Relaxed crystal structures

CuAu5Se3 (P4/nmm), relaxed in r2SCAN+rVV10:
{"group": "P4/nmm", "origin": 2, "cell": {"a": 3.937, "c": 21.49}, "sites": [["Cu", "2c", 0.25, 0.25, -0.0001], ["Au", "2c", 0.25, 0.25, 0.1867], ["Au", "2c", 0.25, 0.25, 0.4364], ["Au", "2c", 0.25, 0.25, 0.8125], ["Au", "4f", 0.75, 0.25, 0.0848], ["Se", "2c", 0.25, 0.25, 0.3161], ["Se", "2c", 0.25, 0.25, 0.5558], ["Se", "2c", 0.25, 0.25, 0.6939]]}

CuAu5Se3 (P21/m), relaxed in r2SCAN+rVV10:
{"group": "P2_1/m", "cell": {"a": 4.404, "b": 16.809, "c": 5.614, "beta": 90.53}, "sites": [["Cu", "2a", 0, 0, 0], ["Au", "2c", 0, 0, 0.5], ["Au", "4f", 0.0014, 0.1598, 0.0338], ["Au", "4f", 0.0135, 0.1671, 0.5334], ["Se", "2e", 0.6644, 0.25, 0.27], ["Se", "4f", 0.3445, 0.0754, 0.7804]]}

CuAu5Se3 (P-3m1), relaxed in r2SCAN+rVV10:
{"group": "P-3m1", "cell": {"a": 6.481, "c": 11.633}, "sites": [["Cu", "2d", "1/3", "2/3", 0.6699], ["Au", "1a", 0, 0, 0], ["Au", "3e", 0.5, 0, 0], ["Au", "6i", 0.8313, 0.1687, 0.6615], ["Se", "2c", 0, 0, 0.2107], ["Se", "2d", "1/3", "2/3", 0.8674], ["Se", "2d", "1/3", "2/3", 0.4724]]}

CuAu5Se3 (C2/m), relaxed in r2SCAN+rVV10:
{"group": "C2/m", "cell": {"a": 8.929, "b": 3.705, "c": 92.306, "beta": 89.93}, "sites": [["Au", "2a", 0, 0, 0], ["Au", "4i", 0.4081, 0, 0.0318], ["Au", "4i", 0.2242, 0, 0.0955], ["Au", "4i", 0.0401, 0, 0.1591], ["Au", "4i", 0.8557, 0, 0.2228], ["Au", "4i", 0.6704, 0, 0.2864], ["Au", "4i", 0.4812, 0, 0.3497], ["Au", "4i", 0.8162, 0, 0.0637], ["Au", "4i", 0.6322, 0, 0.1273], ["Au", "4i", 0.4481, 0, 0.1909], ["Au", "4i", 0.2636, 0, 0.2546], ["Au", "4i", 0.0775, 0, 0.3182], ["Se", "4i", 0.7951, 0, 0.0173], ["Se", "4i", 0.0211, 0, 0.0464], ["Se", "4i", 0.6113, 0, 0.0809], ["Se", "4i", 0.8371, 0, 0.11], ["Se", "4i", 0.4272, 0, 0.1446], ["Se", "4i", 0.6531, 0, 0.1737], ["Se", "4i", 0.2429, 0, 0.2082], ["Se", "4i", 0.4687, 0, 0.2373], ["Se", "4i", 0.0579, 0, 0.2718], ["Se", "4i", 0.2831, 0, 0.301], ["Se", "4i", 0.8688, 0, 0.335], ["Se", "4i", 0.0989, 0, 0.3644], ["Au", "4i", 0.8587, 0, 0.3801], ["Cu", "4i", 0.1743, 0, 0.3902], ["Au", "4i", 0.4843, 0, 0.3995], ["Au", "4i", 0.7703, 0, 0.4096], ["Cu", "4i", 0.0787, 0, 0.4196], ["Au", "4i", 0.3895, 0, 0.4297], ["Au", "4i", 0.6781, 0, 0.4395], ["Cu", "4i", 0.9891, 0, 0.4495], ["Au", "4i", 0.2993, 0, 0.4595], ["Au", "4i", 0.5866, 0, 0.4695], ["Cu", "4i", 0.8977, 0, 0.4795], ["Au", "4i", 0.2062, 0, 0.4892], ["Au", "2d", 0, 0.5, 0.5]]}

CuAu5Se3 (P21/m), relaxed in r2SCAN+rVV10:
{"group": "P2_1/m", "cell": {"a": 6.428, "b": 3.697, "c": 62.523, "beta": 88.27}, "sites": [["Au", "2e", 0.9018, 0.25, 0.0316], ["Au", "2e", 0.4018, 0.75, 0.0316], ["Se", "2e", 0.0715, 0.75, 0.0516], ["Se", "2e", 0.7321, 0.75, 0.0115], ["Au", "2e", 0.7053, 0.75, 0.0947], ["Au", "2e", 0.2054, 0.25, 0.0947], ["Se", "2e", 0.8749, 0.25, 0.1148], ["Se", "2e", 0.5356, 0.25, 0.0746], ["Au", "2e", 0.5084, 0.25, 0.1578], ["Au", "2e", 0.0088, 0.75, 0.1578], ["Se", "2e", 0.6782, 0.75, 0.1779], ["Se", "2e", 0.3388, 0.75, 0.1377], ["Au", "2e", 0.3112, 0.75, 0.2207], ["Au", "2e", 0.8116, 0.25, 0.2208], ["Se", "2e", 0.4808, 0.25, 0.2409], ["Se", "2e", 0.1414, 0.25, 0.2006], ["Au", "2e", 0.1112, 0.25, 0.2832], ["Au", "2e", 0.6125, 0.75, 0.283], ["Se", "2e", 0.2815, 0.75, 0.3033], ["Se", "2e", 0.9432, 0.75, 0.2629], ["Au", "2e", 0.9055, 0.75, 0.3429], ["Au", "2e", 0.447, 0.25, 0.3494], ["Se", "2e", 0.0848, 0.25, 0.3633], ["Se", "2e", 0.733, 0.25, 0.3229], ["Au", "2e", 0.5899, 0.75, 0.3805], ["Cu", "2e", 0.8601, 0.25, 0.3941], ["Au", "2e", 0.1942, 0.75, 0.3998], ["Cu", "2e", 0.4769, 0.25, 0.4111], ["Au", "2e", 0.7534, 0.75, 0.4221], ["Au", "2e", 0.0685, 0.25, 0.4313], ["Au", "2e", 0.3683, 0.75, 0.4432], ["Cu", "2e", 0.6564, 0.25, 0.453], ["Au", "2e", 0.9549, 0.75, 0.4631], ["Cu", "2e", 0.2544, 0.25, 0.4737], ["Au", "2e", 0.5459, 0.75, 0.4829], ["Au", "2e", 0.8459, 0.25, 0.4958]]}

CuAuSe2 (P42/mmc), no spin, relaxed in r2SCAN+rVV10:
{"group": "P4_2/mmc", "cell": {"a": 3.886, "c": 11.674}, "sites": [["Cu", "2e", 0, 0, 0.25], ["Au", "2b", 0.5, 0.5, 0], ["Se", "4i", 0, 0.5, 0.1386]]}

AuSe (P42/mmc), no spin, relaxed in r2SCAN+rVV10:
{"group": "P4_2/mmc", "cell": {"a": 3.845, "c": 13.273}, "sites": [["Au", "2e", 0, 0, 0.25], ["Au", "2b", 0.5, 0.5, 0], ["Se", "4i", 0, 0.5, 0.1237]]}

CuAu5Se3 (P1), relaxed in r2SCAN+rVV10:
{"group": "P1", "cell": {"a": 3.986, "b": 3.922, "c": 95.994, "alpha": 91.17, "beta": 91.45, "gamma": 90.2}, "sites": [["Se", "1a", 0, 0, 0], ["Au", "1a", 0.7887, 0.4991, 0.0145], ["Se", "1a", 0.6517, 1.0047, 0.0301], ["Cu", "1a", 0.155, 1.0342, 0.0432], ["Se", "1a", 0.2026, 0.5397, 0.0565], ["Au", "1a", 0.7133, 0.4888, 0.0728], ["Se", "1a", 0.2232, 0.4387, 0.0892], ["Cu", "1a", 0.2272, 0.9432, 0.1026], ["Se", "1a", 0.7359, 0.9688, 0.1154], ["Au", "1a", 0.7547, 0.4775, 0.1321], ["Se", "1a", 0.773, 0.9856, 0.1489], ["Cu", "1a", 0.2811, 0.9813, 0.1618], ["Se", "1a", 0.287, 0.4895, 0.1752], ["Au", "1a", 0.7971, 0.5288, 0.1917], ["Se", "1a", 0.3073, 0.5681, 0.2082], ["Cu", "1a", 0.3147, 1.0755, 0.2215], ["Se", "1a", 0.8226, 1.0731, 0.2344], ["Au", "1a", 0.8337, 0.5815, 0.2512], ["Se", "1a", 0.8449, 1.0898, 0.2679], ["Cu", "1a", 0.3529, 1.0857, 0.2808], ["Se", "1a", 0.3604, 0.5934, 0.2942], ["Au", "1a", 0.8705, 0.6367, 0.3107], ["Se", "1a", 0.3807, 0.6803, 0.3272], ["Cu", "1a", 0.3908, 1.1885, 0.3406], ["Se", "1a", 0.8985, 1.1833, 0.3534], ["Au", "1a", 0.8995, 0.6912, 0.3702], ["Se", "1a", 0.9002, 1.1997, 0.3869], ["Cu", "1a", 0.4073, 1.2175, 0.3998], ["Se", "1a", 0.4194, 0.7229, 0.4132], ["Au", "1a", 0.9295, 0.6938, 0.4296], ["Se", "1a", 0.4387, 0.6647, 0.4461], ["Cu", "1a", 0.4066, 1.1713, 0.4593], ["Se", "1a", 0.9193, 1.1821, 0.4726], ["Au", "1a", 0.0836, 0.6821, 0.488], ["Se", "1a", 0.2901, 1.1849, 0.5031], ["Au", "1a", 0.845, 1.0199, 0.5193], ["Se", "1a", 0.4013, 0.8577, 0.5356], ["Au", "1a", 0.6296, 0.366, 0.5501], ["Se", "1a", 0.8594, 0.8675, 0.5645], ["Au", "1a", 0.4257, 0.9743, 0.582], ["Se", "1a", -0.0087, 1.0814, 0.5994], ["Au", "1a", 0.221, 0.5832, 0.6138], ["Se", "1a", 0.4494, 1.0915, 0.6282], ["Au", "1a", 0.0068, 0.926, 0.6445], ["Se", "1a", 0.5635, 0.7493, 0.6606], ["Au", "1a", -0.2099, 0.2504, 0.6752], ["Se", "1a", 0.0002, 0.7469, 0.6899], ["Au", "1a", 0.5276, 0.7147, 0.7069], ["Au", "1a", 0.0453, 0.7241, 0.7271], ["Au", "1a", 0.5435, 0.2256, 0.7279], ["Au", "1a", 0.5576, 0.7364, 0.7498], ["Au", "1a", 0.0573, 0.2365, 0.7506], ["Au", "1a", 0.0712, 0.7478, 0.7728], ["Au", "1a", 0.5712, 0.2479, 0.7729], ["Au", "1a", 0.5863, 0.7596, 0.7955], ["Au", "1a", 0.0864, 0.2595, 0.7956], ["Au", "1a", 0.1022, 0.7712, 0.8182], ["Au", "1a", 0.6021, 0.2713, 0.8183], ["Au", "1a", 0.6183, 0.7829, 0.841], ["Au", "1a", 0.118, 0.2828, 0.8409], ["Au", "1a", 0.1345, 0.7943, 0.8636], ["Au", "1a", 0.634, 0.2947, 0.8636], ["Au", "1a", 0.6511, 0.8065, 0.8864], ["Au", "1a", 0.1499, 0.3059, 0.8862], ["Au", "1a", 0.1674, 0.8172, 0.909], ["Au", "1a", 0.6658, 0.3183, 0.909], ["Au", "1a", 0.6834, 0.8304, 0.9318], ["Au", "1a", 0.1805, 0.3283, 0.9316], ["Au", "1a", 0.1953, 0.8385, 0.9545], ["Au", "1a", 0.6913, 0.3418, 0.9543], ["Au", "1a", 0.6815, 0.8476, 0.9773], ["Au", "1a", 0.194, 0.3531, 0.9768]]}

CuAu5Se3 (P-1), relaxed in r2SCAN+rVV10:
{"group": "P-1", "cell": {"a": 3.987, "b": 3.939, "c": 93.988, "alpha": 92.05, "beta": 88.41, "gamma": 89.95}, "sites": [["Se", "2i", 0.8354, 0.0069, 0.0107], ["Au", "2i", 1.0792, 0.5184, 0.025], ["Se", "2i", 0.2581, 0.0302, 0.0403], ["Cu", "2i", 0.7549, 0.0166, 0.0541], ["Se", "2i", 0.6979, 0.5309, 0.0675], ["Au", "2i", 0.1868, 0.6177, 0.0841], ["Se", "2i", 0.6757, 0.7045, 0.1008], ["Cu", "2i", 0.6182, 0.2188, 0.1142], ["Se", "2i", 0.1151, 0.2052, 0.1279], ["Au", "2i", 0.294, 0.7169, 0.1432], ["Se", "2i", 0.5378, 0.2284, 0.1576], ["Se", "2i", 0.2094, 0.2417, 0.1789], ["Au", "2i", 0.4514, 0.753, 0.1934], ["Se", "2i", 0.628, 0.2647, 0.2087], ["Cu", "2i", 1.1247, 0.2501, 0.2224], ["Se", "2i", 1.0685, 0.7646, 0.2358], ["Au", "2i", 0.5566, -0.1475, 0.2524], ["Se", "2i", 1.0451, -0.0586, 0.269], ["Cu", "2i", 0.9995, 0.4566, 0.2825], ["Se", "2i", 0.4947, 0.4408, 0.2958], ["Au", "2i", 0.6312, -0.0489, 0.3117], ["Se", "2i", 0.8406, 0.4551, 0.3265], ["Au", "2i", 0.5204, 0.6169, 0.3496], ["Au", "2i", 1.0341, 0.1115, 0.3501], ["Au", "2i", 1.0395, 0.6367, 0.3728], ["Au", "2i", 0.5357, 0.1333, 0.373], ["Au", "2i", 0.5348, 0.6547, 0.396], ["Au", "2i", 1.032, 0.157, 0.3961], ["Au", "2i", 1.0269, 0.6775, 0.4192], ["Au", "2i", 0.5253, 0.1762, 0.4191], ["Au", "2i", 0.5191, 0.6973, 0.4422], ["Au", "2i", 1.0181, 0.1982, 0.4423], ["Au", "2i", 1.0114, 0.7188, 0.4653], ["Au", "2i", 0.5108, 0.2185, 0.4653], ["Au", "2i", 0.5039, 0.7394, 0.4884], ["Au", "2i", 1.0034, 0.2397, 0.4885]]}

CuAu5Se3 (Pnma), relaxed in r2SCAN+rVV10:
{"group": "Pnma", "cell": {"a": 15.293, "b": 7.19, "c": 6.977}, "sites": [["Cu", "4c", 0.1162, 0.25, 0.2215], ["Au", "4a", 0, 0, 0], ["Au", "4c", 0.2833, 0.25, 0.3218], ["Au", "4c", 0.4508, 0.25, 0.1926], ["Au", "8d", 0.1707, 0.5036, 0.5033], ["Se", "4c", 0.0652, 0.25, 0.5599], ["Se", "4c", 0.2168, 0.25, 0.9637], ["Se", "4c", 0.3961, 0.25, 0.5847]]}
